Relaxed crystal structures

NaV2O4 (I41/amd), relaxed in r2SCAN:
{"group": "I4_1/amd", "origin": 2, "cell": {"a": 6.244, "c": 7.932}, "sites": [["Na", "4a", 0, 0.75, 0.125], ["V", "8d", 0, 0, 0.5], ["O", "16h", 0, 0.0461, 0.2595]]}

NdVO2N (Pna21), relaxed in r2SCAN:
{"group": "Pna2_1", "cell": {"a": 5.423, "b": 5.486, "c": 7.79}, "sites": [["Nd", "4a", 0.0284, 0.0048, 0], ["V", "4a", 0.0137, 0.4784, 0.2501], ["O", "4a", 0.0109, 0.4235, 0.5087], ["O", "4a", 0.2169, 0.7769, 0.2998], ["N", "4a", 0.2375, 0.773, 0.7238]]}

LiCrVS3 (Fddd), relaxed in r2SCAN:
{"group": "Fddd", "origin": 2, "cell": {"a": 7.102, "b": 10.063, "c": 21.227}, "sites": [["Li", "16g", 0.125, 0.125, 0.04], ["V", "16g", 0.125, 0.125, 0.8782], ["Cr", "16g", 0.125, 0.125, 0.7073], ["S", "16e", 0.8592, 0.125, 0.125], ["S", "32h", 0.6382, 0.3656, 0.0414]]}

Na3V5O12 (C2/c), relaxed in r2SCAN:
{"group": "C2/c", "cell": {"a": 15.834, "b": 9.234, "c": 9.129, "beta": 126.82}, "sites": [["Na", "4c", 0.25, 0.25, 0], ["Na", "8f", 0.3139, 0.4396, 0.7576], ["V", "8f", 0.8878, 0.7478, 0.4198], ["V", "4e", 0, 0.9593, 0.25], ["V", "8f", 0.1439, 0.6029, 0.7599], ["O", "8f", 0.9225, 0.9344, 0.5633], ["O", "8f", 0.0256, 0.6727, 0.5853], ["O", "8f", 0.8338, 0.6435, 0.5375], ["O", "8f", 0.9135, 0.856, 0.2648], ["O", "8f", 0.8403, 0.5801, 0.2462], ["O", "8f", 0.7373, 0.8156, 0.2445]]}
